Relaxed structures from a DFT study of a vacancy of O in Sc2O3 (Ia-3)

They can include metastable forms and reference structures, such as a clean host or a free molecule. Learned potentials proposed many of the starting structures, and made any amorphous part.

A periodic cell (O95Sc64, charge +2), relaxed in HSE06:
159
Lattice="0 9.8249 9.8249 -9.8249 -9.8249 0 0 -9.8249 9.8249" pbc="T T T"
O -1.514 -1.163 1.073
O -3.843 -3.393 1.163
O -6.067 -5.975 1.506
Sc -4.581 -4.86 2.441
Sc -7.363 -7.36 2.456
Sc -2.454 -2.441 2.465
Sc -0.35 0.005 2.456
O -8.651 -8.751 3.395
O -6.077 -3.844 3.399
O -3.744 -1.06 3.403
O -5.963 -8.314 3.743
O -3.901 -6.393 3.774
O -8.307 -6.073 3.84
O -3.4 -3.738 3.845
O -1.067 -1.507 3.76
O -1.515 1.173 3.842
Sc -4.913 -2.449 4.568
Sc 0 2.457 4.56
Sc -7.376 -9.477 4.902
Sc -7.369 -4.56 4.911
Sc -2.453 -0.342 4.913
Sc -2.461 -5.228 4.951
Sc -9.818 -12.268 5.268
Sc -4.931 -7.376 5.288
O -3.367 -8.65 5.947
O -8.315 -10.981 5.994
O -6.425 -6.083 5.977
O -1.514 -3.733 5.986
O -3.392 1.166 5.994
O -8.765 -8.31 6.09
O -1.067 -6.422 6.067
O -5.986 -3.399 6.084
O -3.845 -1.518 6.078
O -1.083 3.372 6.096
O -8.659 -13.662 6.429
O -6.067 -8.763 6.419
O -3.745 -5.979 6.431
O -8.665 -3.856 6.436
O -1.176 -1.038 6.467
Sc -7.327 -7.386 7.338
Sc -4.601 -0.014 7.331
Sc -0.38 4.934 7.349
Sc -7.361 -12.285 7.366
Sc -9.465 -9.838 7.388
Sc -4.549 -9.83 7.372
Sc -2.445 -7.363 7.375
Sc -5.263 -4.915 7.364
Sc -0.342 -4.911 7.376
Sc -7.377 -2.456 7.37
Sc -2.461 -2.477 7.354
Sc -2.487 2.461 7.38
O -8.658 -15.806 8.306
O -6.067 -10.891 8.302
O -1.165 -8.75 8.309
O -8.635 -5.963 8.278
O -3.752 -3.853 8.311
O -6.09 -1.085 8.307
O -3.844 -8.307 8.647
O -1.154 1.066 8.558
O -3.879 1.481 8.641
O -8.742 -11.33 8.666
O -3.391 -10.99 8.749
O -8.274 -8.647 8.733
O -5.979 -6.429 8.655
O -1.072 -3.378 8.663
O -8.76 -1.52 8.663
O -1.074 6.43 8.66
O -6.428 -13.569 8.753
O -1.513 -6.07 8.757
O -6.444 -3.763 8.765
O -3.433 -1.211 8.752
O -1.504 3.749 8.759
Sc -9.711 -7.268 9.318
Sc -9.822 -17.193 9.478
Sc -4.907 -12.281 9.464
Sc -4.95 -2.489 9.476
Sc -7.371 -15.088 9.82
Sc -7.339 -10.18 9.821
Sc -2.452 -9.47 9.826
Sc -7.347 -5.256 9.822
Sc -2.458 -4.558 9.823
Sc -7.371 -0.352 9.825
Sc -2.595 0.233 9.754
Sc -2.452 5.276 9.831
Sc -9.806 -12.274 10.17
Sc -4.911 -7.374 10.172
Sc -4.919 2.467 10.163
Sc -0.004 7.371 10.181
O -8.315 -13.569 10.885
O -6.431 -8.661 10.895
O -3.414 -6.07 10.896
O -8.325 -3.795 10.904
O -6.388 1.165 10.892
O -3.37 3.738 10.919
O -8.75 -16.25 10.994
O -5.966 -11.341 10.986
O -1.069 -8.304 10.993
O -8.9 -6.556 10.997
O -3.849 -3.388 10.993
O -5.983 -1.522 10.992
O -1.455 -1.002 10.951
O -3.747 -8.751 11.336
O -6.123 -5.986 11.34
O -1.171 -3.791 11.338
O -8.657 -1.081 11.343
O -3.651 1.082 11.325
O -1.174 5.987 11.349
O -8.626 -10.916 11.35
Sc -9.475 -14.729 12.283
Sc -7.34 -12.299 12.275
Sc -5.258 -9.826 12.283
Sc -7.373 -7.398 12.285
Sc -2.456 -7.368 12.278
Sc -9.507 -4.915 12.288
Sc -4.575 -4.923 12.286
Sc -7.379 -2.467 12.282
Sc -2.494 -2.475 12.285
Sc -5.265 -0.01 12.284
Sc -2.631 2.537 12.428
Sc -0.26 -0.217 12.462
O -8.657 -8.787 13.232
O -1.169 -5.97 13.224
O -6.088 -3.849 13.222
O -3.748 -1.068 13.216
O -1.218 3.829 13.222
O -1.497 1.136 13.483
O -8.748 -13.211 13.575
O -5.991 -8.306 13.57
O -3.851 -6.425 13.576
O -8.773 -3.406 13.573
O -1.08 -1.588 13.617
O -6.426 -10.993 13.668
O -8.339 -6.093 13.653
O -3.401 -3.747 13.661
O -6.433 -1.166 13.659
Sc -4.928 -2.463 14.385
Sc -0.005 2.452 14.368
Sc -7.359 -9.482 14.749
Sc -2.462 -5.276 14.736
Sc -7.38 -4.569 14.736
Sc -2.481 -0.363 14.747
Sc -9.813 -12.313 15.13
Sc -4.918 -7.366 15.088
O -8.311 -10.998 15.809
O -6.432 -6.08 15.8
O -1.525 -3.76 15.815
O -8.769 -8.311 15.895
O -5.985 -3.397 15.899
O -3.84 -1.51 15.891
O -6.086 -8.759 16.248
O -1.171 -1.066 16.248
O -3.746 -5.998 16.274
Sc -9.478 -9.823 17.199
Sc -7.381 -7.365 17.19
Sc -5.27 -4.91 17.194
Sc -2.461 -2.452 17.2
O -3.745 -3.847 18.134
O -5.978 -6.43 18.48
O -8.304 -8.658 18.583

A periodic cell (O95Sc64), relaxed in HSE06:
159
Lattice="0 9.8249 9.8249 -9.8249 -9.8249 0 0 -9.8249 9.8249" pbc="T T T"
O -1.517 -1.166 1.07
O -3.844 -3.396 1.167
O -6.079 -5.979 1.517
Sc -7.369 -7.368 2.458
Sc -4.56 -4.912 2.457
Sc -2.457 -2.456 2.457
Sc -0.354 0.001 2.457
O -8.661 -8.756 3.396
O -6.082 -3.841 3.39
O -3.75 -1.07 3.395
O -5.982 -8.309 3.748
O -3.844 -6.431 3.747
O -1.071 -1.516 3.748
O -8.305 -6.083 3.848
O -3.398 -3.747 3.845
O -1.519 1.17 3.84
Sc -4.916 -2.456 4.557
Sc 0.001 2.457 4.56
Sc -7.37 -9.471 4.912
Sc -2.457 -5.266 4.914
Sc -7.372 -4.558 4.911
Sc -2.458 -0.351 4.911
Sc -4.914 -7.369 5.267
Sc -0.001 -2.456 5.266
O -8.309 -10.99 5.977
O -3.398 -8.659 5.982
O -6.43 -6.078 5.981
O -1.517 -3.747 5.986
O -3.396 1.168 5.982
O -8.757 -8.307 6.077
O -1.069 -6.429 6.075
O -5.985 -3.395 6.075
O -3.845 -1.513 6.076
O -1.071 3.398 6.077
O -8.661 -13.668 6.431
O -6.08 -8.756 6.43
O -3.748 -5.982 6.43
O -8.661 -3.845 6.431
O -1.166 -1.068 6.429
Sc -7.369 -12.28 7.367
Sc -9.472 -9.821 7.363
Sc -4.562 -9.826 7.371
Sc -7.37 -7.367 7.369
Sc -2.455 -7.375 7.364
Sc -5.272 -4.912 7.364
Sc -0.354 -4.914 7.371
Sc -7.37 -2.457 7.369
Sc -2.459 -2.455 7.369
Sc -4.559 0.001 7.368
Sc -2.457 2.458 7.368
Sc -0.355 4.912 7.371
O -8.66 -15.808 8.309
O -6.078 -10.895 8.308
O -1.165 -8.759 8.309
O -8.661 -5.982 8.31
O -3.76 -3.831 8.29
O -6.075 -1.071 8.31
O -1.167 1.068 8.309
O -8.754 -11.335 8.647
O -3.844 -8.31 8.659
O -5.984 -6.43 8.659
O -1.518 -6.09 8.741
O -1.081 -3.403 8.678
O -8.754 -1.519 8.661
O -3.842 1.516 8.662
O -1.071 6.428 8.663
O -6.438 -13.571 8.763
O -3.398 -10.992 8.76
O -8.309 -8.658 8.755
O -6.429 -3.748 8.759
O -3.394 -1.164 8.756
O -1.518 3.746 8.758
Sc -4.915 -12.283 9.474
Sc -0.003 -7.365 9.475
Sc -4.907 -2.457 9.471
Sc -0.001 2.454 9.473
Sc -7.378 -15.091 9.828
Sc -7.367 -10.174 9.823
Sc -2.458 -9.473 9.825
Sc -7.37 -5.266 9.826
Sc -2.48 -4.592 9.79
Sc -7.367 -0.355 9.826
Sc -2.458 0.349 9.826
Sc -2.457 5.265 9.827
Sc -9.822 -12.264 10.158
Sc -4.917 -7.372 10.176
Sc -4.913 2.457 10.179
Sc 0 7.369 10.18
O -8.361 -13.576 10.896
O -6.431 -8.66 10.895
O -3.409 -6.086 10.884
O -8.31 -3.748 10.895
O -1.52 -1.194 10.901
O -6.427 1.164 10.895
O -3.396 3.745 10.896
O -8.748 -16.262 10.995
O -5.987 -11.345 10.99
O -1.069 -8.309 10.989
O -8.758 -6.432 10.992
O -3.799 -3.401 10.989
O -5.975 -1.523 10.993
O -1.069 1.505 10.991
O -8.657 -10.885 11.336
O -3.747 -8.756 11.342
O -6.079 -5.98 11.344
O -8.658 -1.069 11.342
O -3.746 1.066 11.342
O -1.166 5.982 11.344
Sc -9.477 -14.746 12.283
Sc -7.38 -12.28 12.281
Sc -5.267 -9.826 12.281
Sc -7.368 -7.368 12.283
Sc -2.452 -7.36 12.271
Sc -9.473 -4.913 12.282
Sc -4.55 -4.91 12.28
Sc -7.369 -2.458 12.282
Sc -2.476 -2.434 12.3
Sc -5.27 0.003 12.283
Sc -0.351 -0.005 12.285
Sc -2.456 2.453 12.283
O -8.66 -8.757 13.222
O -1.16 -5.976 13.221
O -6.077 -3.843 13.22
O -3.753 -1.057 13.233
O -1.166 3.842 13.219
O -8.754 -13.224 13.575
O -5.981 -8.308 13.572
O -3.839 -6.423 13.568
O -8.757 -3.397 13.573
O -1.072 -1.509 13.581
O -6.435 -10.991 13.665
O -8.308 -6.078 13.669
O -3.406 -3.737 13.678
O -6.434 -1.165 13.668
O -1.517 1.167 13.67
Sc -4.92 -2.453 14.392
Sc 0 2.456 14.384
Sc -7.369 -9.472 14.739
Sc -2.455 -5.258 14.734
Sc -7.37 -4.56 14.737
Sc -2.456 -0.349 14.746
Sc -4.911 -7.366 15.089
Sc -0.004 -2.459 15.09
O -8.309 -10.991 15.807
O -6.43 -6.078 15.808
O -1.519 -3.746 15.812
O -8.756 -8.308 15.904
O -5.984 -3.396 15.906
O -3.845 -1.517 15.908
O -6.077 -8.755 16.255
O -3.748 -5.979 16.254
O -1.166 -1.07 16.26
Sc -9.471 -9.826 17.196
Sc -7.37 -7.37 17.195
Sc -5.268 -4.914 17.197
Sc -2.458 -2.456 17.198
O -3.751 -3.845 18.136
O -5.985 -6.428 18.487
O -8.307 -8.661 18.583

A periodic cell (O95Sc64, charge +2), relaxed in DD-r2SCAN (23.5% exact exchange):
159
Lattice="0 9.7988 9.7988 -9.7988 -9.7988 0 0 -9.7988 9.7988" pbc="T T T"
O -1.51 -1.161 1.069
O -3.832 -3.384 1.16
O -6.05 -5.959 1.503
Sc -7.343 -7.341 2.449
Sc -4.57 -4.849 2.435
Sc -2.447 -2.435 2.458
Sc -0.347 0.005 2.45
O -8.627 -8.729 3.386
O -6.061 -3.835 3.39
O -3.734 -1.058 3.393
O -5.946 -8.291 3.733
O -1.063 -1.504 3.75
O -3.89 -6.376 3.764
O -8.284 -6.057 3.831
O -3.39 -3.728 3.836
O -1.511 1.17 3.833
Sc -4.9 -2.443 4.557
Sc 0 2.45 4.55
Sc -7.356 -9.454 4.89
Sc -2.455 -5.213 4.937
Sc -7.349 -4.551 4.898
Sc -2.446 -0.34 4.899
Sc -9.792 -12.236 5.253
Sc -4.917 -7.356 5.272
O -3.357 -8.626 5.931
O -8.292 -10.952 5.977
O -6.409 -6.068 5.961
O -1.509 -3.723 5.969
O -3.382 1.162 5.979
O -8.742 -8.288 6.075
O -1.064 -6.406 6.051
O -5.969 -3.389 6.068
O -3.835 -1.515 6.062
O -1.078 3.362 6.081
O -8.635 -13.627 6.413
O -6.051 -8.74 6.403
O -3.735 -5.963 6.415
O -8.64 -3.848 6.419
O -1.173 -1.036 6.45
Sc -7.341 -12.252 7.346
Sc -7.308 -7.366 7.32
Sc -5.248 -4.903 7.345
Sc -2.455 -2.471 7.334
Sc -4.59 -0.016 7.313
Sc -0.376 4.92 7.33
Sc -9.443 -9.812 7.369
Sc -4.538 -9.804 7.352
Sc -2.439 -7.343 7.356
Sc -0.339 -4.898 7.356
Sc -7.358 -2.451 7.351
Sc -2.478 2.451 7.362
O -8.634 -15.763 8.284
O -6.051 -10.861 8.279
O -1.161 -8.728 8.287
O -8.612 -5.947 8.257
O -3.742 -3.845 8.289
O -6.074 -1.083 8.285
O -1.151 1.06 8.531
O -8.719 -11.301 8.643
O -3.834 -8.285 8.624
O -5.964 -6.414 8.633
O -1.069 -3.369 8.639
O -8.737 -1.517 8.64
O -3.868 1.476 8.619
O -1.069 6.412 8.637
O -6.41 -13.533 8.73
O -3.38 -10.961 8.726
O -8.253 -8.624 8.712
O -1.508 -6.054 8.735
O -6.428 -3.754 8.742
O -3.424 -1.21 8.729
O -1.5 3.736 8.737
Sc -9.687 -7.252 9.296
Sc -4.893 -12.248 9.44
Sc -9.795 -17.148 9.455
Sc -4.936 -2.484 9.453
Sc -2.588 0.229 9.73
Sc -7.351 -15.046 9.794
Sc -7.318 -10.152 9.795
Sc -2.445 -9.448 9.8
Sc -7.329 -5.242 9.798
Sc -2.451 -4.549 9.797
Sc -7.351 -0.349 9.799
Sc -2.445 5.259 9.804
Sc -9.78 -12.242 10.14
Sc -4.897 -7.355 10.143
Sc -4.905 2.461 10.134
Sc -0.003 7.35 10.152
O -8.292 -13.533 10.855
O -6.415 -8.638 10.866
O -3.404 -6.055 10.866
O -8.302 -3.785 10.875
O -1.451 -1.002 10.921
O -6.372 1.162 10.862
O -3.361 3.727 10.889
O -8.727 -16.207 10.965
O -5.949 -11.312 10.957
O -1.065 -8.282 10.964
O -8.875 -6.538 10.971
O -3.839 -3.38 10.964
O -5.966 -1.518 10.964
O -8.601 -10.886 11.319
O -3.736 -8.729 11.307
O -6.106 -5.97 11.311
O -1.167 -3.782 11.308
O -8.633 -1.078 11.313
O -3.642 1.078 11.297
O -1.171 5.969 11.319
Sc -7.319 -12.268 12.242
Sc -2.45 -7.349 12.246
Sc -9.452 -14.69 12.251
Sc -5.241 -9.8 12.25
Sc -7.351 -7.378 12.254
Sc -9.483 -4.902 12.257
Sc -4.564 -4.91 12.253
Sc -7.359 -2.461 12.25
Sc -2.486 -2.467 12.252
Sc -5.249 -0.01 12.251
Sc -0.254 -0.214 12.427
Sc -2.621 2.528 12.393
O -8.632 -8.764 13.197
O -1.166 -5.953 13.189
O -6.072 -3.84 13.187
O -3.736 -1.064 13.18
O -1.214 3.819 13.188
O -1.493 1.132 13.45
O -8.725 -13.174 13.538
O -5.973 -8.284 13.534
O -3.841 -6.41 13.54
O -8.75 -3.396 13.537
O -6.41 -10.965 13.632
O -8.316 -6.077 13.619
O -3.391 -3.737 13.626
O -1.077 -1.584 13.58
O -6.415 -1.163 13.623
Sc -4.913 -2.457 14.348
Sc -0.004 2.445 14.334
Sc -7.338 -9.459 14.711
Sc -2.456 -5.26 14.697
Sc -7.359 -4.559 14.698
Sc -2.472 -0.36 14.705
Sc -4.904 -7.347 15.047
Sc -9.787 -12.28 15.088
O -8.288 -10.97 15.766
O -6.415 -6.065 15.757
O -1.521 -3.75 15.772
O -3.829 -1.507 15.849
O -8.746 -8.289 15.853
O -5.967 -3.388 15.857
O -6.07 -8.736 16.206
O -3.734 -5.982 16.231
O -1.167 -1.063 16.204
Sc -7.36 -7.346 17.145
Sc -5.253 -4.897 17.148
Sc -9.454 -9.798 17.154
Sc -2.454 -2.446 17.153
O -3.733 -3.838 18.085
O -5.961 -6.414 18.431
O -8.281 -8.635 18.535

A periodic cell (O95Sc64), relaxed in DD-r2SCAN (23.5% exact exchange):
159
Lattice="0 9.7988 9.7988 -9.7988 -9.7988 0 0 -9.7988 9.7988" pbc="T T T"
O -1.513 -1.163 1.066
O -3.834 -3.386 1.164
O -6.063 -5.962 1.513
Sc -0.351 0.001 2.45
Sc -7.349 -7.348 2.451
Sc -4.55 -4.899 2.45
Sc -2.45 -2.449 2.45
O -8.637 -8.733 3.386
O -6.065 -3.831 3.38
O -3.739 -1.066 3.385
O -5.965 -8.285 3.737
O -3.834 -6.413 3.737
O -1.067 -1.512 3.737
O -8.283 -6.066 3.838
O -3.388 -3.736 3.835
O -1.515 1.167 3.83
Sc -4.902 -2.449 4.547
Sc 0 2.451 4.549
Sc -7.35 -9.447 4.898
Sc -2.45 -5.25 4.9
Sc -7.352 -4.548 4.897
Sc -2.451 -0.348 4.898
Sc -0.001 -2.449 5.249
Sc -4.9 -7.349 5.25
O -8.286 -10.961 5.96
O -3.389 -8.636 5.965
O -6.413 -6.062 5.964
O -1.513 -3.736 5.969
O -3.386 1.165 5.965
O -8.734 -8.284 6.061
O -1.065 -6.412 6.059
O -5.968 -3.385 6.059
O -3.835 -1.51 6.06
O -1.067 3.388 6.061
O -8.637 -13.632 6.414
O -6.064 -8.733 6.413
O -3.737 -5.965 6.413
O -8.637 -3.835 6.414
O -1.164 -1.064 6.411
Sc -7.349 -12.247 7.347
Sc -9.449 -9.795 7.343
Sc -2.449 -7.355 7.344
Sc -7.35 -7.347 7.348
Sc -5.255 -4.899 7.345
Sc -7.349 -2.45 7.35
Sc -2.452 -2.448 7.349
Sc -4.549 0.001 7.349
Sc -2.45 2.451 7.349
Sc -4.551 -9.799 7.351
Sc -0.35 -4.9 7.351
Sc -0.351 4.899 7.351
O -8.636 -15.765 8.286
O -6.062 -10.865 8.285
O -1.162 -8.737 8.286
O -8.638 -5.965 8.287
O -3.749 -3.821 8.268
O -6.059 -1.068 8.288
O -1.164 1.064 8.287
O -8.731 -11.305 8.623
O -3.835 -8.287 8.635
O -5.967 -6.413 8.635
O -8.731 -1.515 8.637
O -3.833 1.513 8.638
O -1.067 6.412 8.639
O -6.42 -13.534 8.74
O -3.388 -10.963 8.737
O -8.286 -8.634 8.732
O -1.514 -6.073 8.718
O -6.412 -3.737 8.736
O -1.077 -3.393 8.653
O -3.384 -1.161 8.734
O -1.514 3.735 8.735
Sc -4.893 -2.45 9.448
Sc -0.001 2.448 9.45
Sc -4.901 -12.249 9.45
Sc -0.002 -7.346 9.451
Sc -7.358 -15.048 9.801
Sc -7.347 -10.145 9.796
Sc -2.451 -9.449 9.799
Sc -7.35 -5.25 9.8
Sc -2.471 -4.58 9.766
Sc -7.347 -0.351 9.799
Sc -2.451 0.346 9.8
Sc -2.45 5.249 9.8
Sc -9.796 -12.231 10.129
Sc -4.904 -7.352 10.147
Sc -4.9 2.451 10.15
Sc 0 7.349 10.15
O -8.335 -13.538 10.866
O -6.414 -8.636 10.865
O -3.399 -6.07 10.855
O -8.287 -3.737 10.865
O -1.516 -1.189 10.871
O -6.411 1.162 10.865
O -3.386 3.735 10.866
O -8.726 -16.218 10.965
O -5.97 -11.315 10.961
O -1.066 -8.286 10.96
O -8.735 -6.414 10.963
O -3.79 -3.391 10.96
O -5.958 -1.519 10.964
O -1.065 1.502 10.962
O -8.633 -10.855 11.306
O -3.737 -8.734 11.312
O -6.063 -5.963 11.314
O -8.634 -1.065 11.312
O -3.736 1.063 11.312
O -1.164 5.965 11.314
Sc -9.455 -14.704 12.248
Sc -7.359 -12.247 12.248
Sc -5.251 -9.8 12.248
Sc -7.349 -7.348 12.25
Sc -2.447 -7.341 12.239
Sc -9.45 -4.9 12.249
Sc -4.541 -4.897 12.247
Sc -7.349 -2.451 12.249
Sc -5.253 0.003 12.25
Sc -2.45 2.448 12.25
Sc -2.466 -2.429 12.267
Sc -0.348 -0.004 12.252
O -8.636 -8.734 13.186
O -1.158 -5.959 13.185
O -6.061 -3.834 13.184
O -3.741 -1.054 13.196
O -1.164 3.833 13.183
O -8.732 -13.188 13.538
O -5.964 -8.285 13.536
O -3.83 -6.407 13.532
O -8.734 -3.387 13.536
O -1.067 -1.505 13.545
O -6.418 -10.962 13.629
O -8.286 -6.062 13.633
O -3.397 -3.728 13.642
O -6.416 -1.162 13.632
O -1.513 1.165 13.635
Sc 0 2.45 14.348
Sc -4.906 -2.447 14.355
Sc -7.349 -9.449 14.699
Sc -2.449 -5.243 14.696
Sc -7.35 -4.55 14.698
Sc -2.449 -0.346 14.706
Sc -4.898 -7.347 15.047
Sc -0.003 -2.452 15.048
O -8.286 -10.962 15.765
O -6.413 -6.062 15.764
O -1.515 -3.735 15.768
O -8.733 -8.286 15.862
O -5.967 -3.387 15.864
O -3.835 -1.513 15.866
O -6.061 -8.733 16.212
O -3.737 -5.963 16.211
O -1.163 -1.067 16.217
Sc -7.35 -7.35 17.149
Sc -9.448 -9.8 17.15
Sc -5.252 -4.901 17.151
Sc -2.451 -2.449 17.151
O -3.74 -3.835 18.087
O -5.968 -6.412 18.437
O -8.285 -8.637 18.534

A periodic cell (O95Sc64, charge +2), relaxed in r2SCAN:
159
Lattice="0 9.8338 9.8338 -9.8338 -9.8338 0 0 -9.8338 9.8338" pbc="T T T"
O -1.516 -1.166 1.071
O -3.848 -3.394 1.165
O -6.074 -5.978 1.509
Sc -4.585 -4.865 2.442
Sc -7.369 -7.367 2.458
Sc -2.456 -2.443 2.467
Sc -0.349 0.005 2.459
O -8.656 -8.762 3.397
O -6.084 -3.851 3.402
O -3.745 -1.059 3.405
O -5.966 -8.32 3.745
O -3.906 -6.401 3.774
O -8.313 -6.081 3.846
O -1.064 -1.51 3.761
O -1.517 1.175 3.849
O -3.402 -3.74 3.851
Sc -4.917 -2.453 4.573
Sc 0 2.459 4.565
Sc -7.382 -9.487 4.907
Sc -7.376 -4.566 4.915
Sc -2.455 -0.342 4.917
Sc -2.463 -5.233 4.954
Sc -9.826 -12.279 5.273
Sc -4.935 -7.384 5.292
O -8.321 -10.993 5.996
O -3.368 -8.656 5.951
O -6.432 -6.092 5.98
O -1.515 -3.735 5.988
O -3.394 1.168 5.996
O -8.775 -8.317 6.097
O -1.065 -6.43 6.075
O -5.988 -3.402 6.092
O -3.851 -1.521 6.086
O -1.08 3.374 6.103
O -8.664 -13.678 6.436
O -6.074 -8.774 6.426
O -3.747 -5.983 6.438
O -8.67 -3.865 6.443
O -1.179 -1.038 6.473
Sc -7.334 -7.394 7.347
Sc -4.605 -0.015 7.339
Sc -7.368 -12.296 7.373
Sc -9.476 -9.846 7.395
Sc -4.552 -9.839 7.379
Sc -2.447 -7.37 7.382
Sc -5.268 -4.921 7.371
Sc -0.341 -4.916 7.382
Sc -7.384 -2.459 7.377
Sc -2.463 -2.48 7.36
Sc -2.487 2.46 7.387
Sc -0.38 4.936 7.356
O -8.663 -15.817 8.313
O -6.074 -10.898 8.308
O -1.167 -8.761 8.316
O -8.643 -5.969 8.286
O -3.754 -3.861 8.318
O -6.097 -1.085 8.315
O -1.157 1.061 8.558
O -3.885 1.483 8.646
O -8.753 -11.342 8.672
O -8.28 -8.654 8.746
O -3.85 -8.314 8.654
O -5.982 -6.438 8.662
O -1.07 -3.381 8.668
O -8.77 -1.523 8.669
O -1.071 6.437 8.666
O -6.434 -13.58 8.764
O -3.392 -11.002 8.76
O -1.515 -6.078 8.769
O -6.452 -3.767 8.776
O -3.435 -1.215 8.762
O -1.507 3.75 8.769
Sc -9.722 -7.277 9.333
Sc -9.83 -17.209 9.488
Sc -4.911 -12.292 9.472
Sc -4.955 -2.492 9.486
Sc -7.377 -15.101 9.829
Sc -7.345 -10.189 9.83
Sc -2.454 -9.48 9.836
Sc -7.355 -5.262 9.833
Sc -2.46 -4.563 9.832
Sc -7.377 -0.352 9.835
Sc -2.595 0.232 9.764
Sc -2.453 5.28 9.838
Sc -9.815 -12.285 10.179
Sc -4.915 -7.381 10.181
Sc -4.923 2.469 10.171
Sc -0.003 7.377 10.19
O -8.322 -13.58 10.892
O -6.437 -8.667 10.903
O -3.416 -6.079 10.903
O -8.331 -3.796 10.912
O -6.395 1.168 10.899
O -3.373 3.741 10.925
O -8.761 -16.265 11.006
O -5.968 -11.353 10.998
O -1.067 -8.311 11.005
O -8.908 -6.561 11.013
O -3.855 -3.392 11.005
O -5.985 -1.524 11.004
O -1.457 -1.009 10.96
O -3.748 -8.762 11.348
O -1.173 -3.798 11.349
O -3.655 1.079 11.337
O -8.63 -10.922 11.36
O -6.129 -5.989 11.353
O -8.662 -1.079 11.354
O -1.176 5.989 11.36
Sc -9.484 -14.743 12.294
Sc -7.346 -12.311 12.286
Sc -5.261 -9.836 12.294
Sc -7.378 -7.405 12.299
Sc -2.458 -7.376 12.289
Sc -9.515 -4.919 12.301
Sc -4.579 -4.927 12.297
Sc -7.385 -2.469 12.294
Sc -2.496 -2.477 12.295
Sc -5.267 -0.009 12.294
Sc -2.63 2.539 12.435
Sc -0.26 -0.216 12.471
O -8.661 -8.797 13.245
O -1.171 -5.973 13.235
O -6.095 -3.856 13.234
O -3.748 -1.066 13.227
O -1.219 3.837 13.235
O -1.499 1.138 13.5
O -8.758 -13.222 13.586
O -5.992 -8.314 13.581
O -3.857 -6.433 13.587
O -8.783 -3.407 13.584
O -1.078 -1.592 13.627
O -6.433 -11.006 13.683
O -8.345 -6.1 13.671
O -3.401 -3.748 13.676
O -6.438 -1.169 13.674
Sc -4.931 -2.465 14.398
Sc -0.004 2.453 14.382
Sc -2.464 -5.281 14.75
Sc -7.365 -9.492 14.763
Sc -7.385 -4.574 14.75
Sc -2.481 -0.361 14.759
Sc -9.821 -12.325 15.144
Sc -4.921 -7.373 15.102
O -8.317 -11.012 15.822
O -6.438 -6.088 15.811
O -1.527 -3.762 15.826
O -8.779 -8.318 15.912
O -5.986 -3.399 15.915
O -3.844 -1.513 15.907
O -6.093 -8.769 16.265
O -3.746 -6.001 16.291
O -1.172 -1.065 16.263
Sc -9.486 -9.832 17.215
Sc -7.387 -7.372 17.206
Sc -5.273 -4.915 17.209
Sc -2.462 -2.454 17.215
O -3.746 -3.853 18.148
O -5.981 -6.437 18.495
O -8.31 -8.664 18.603
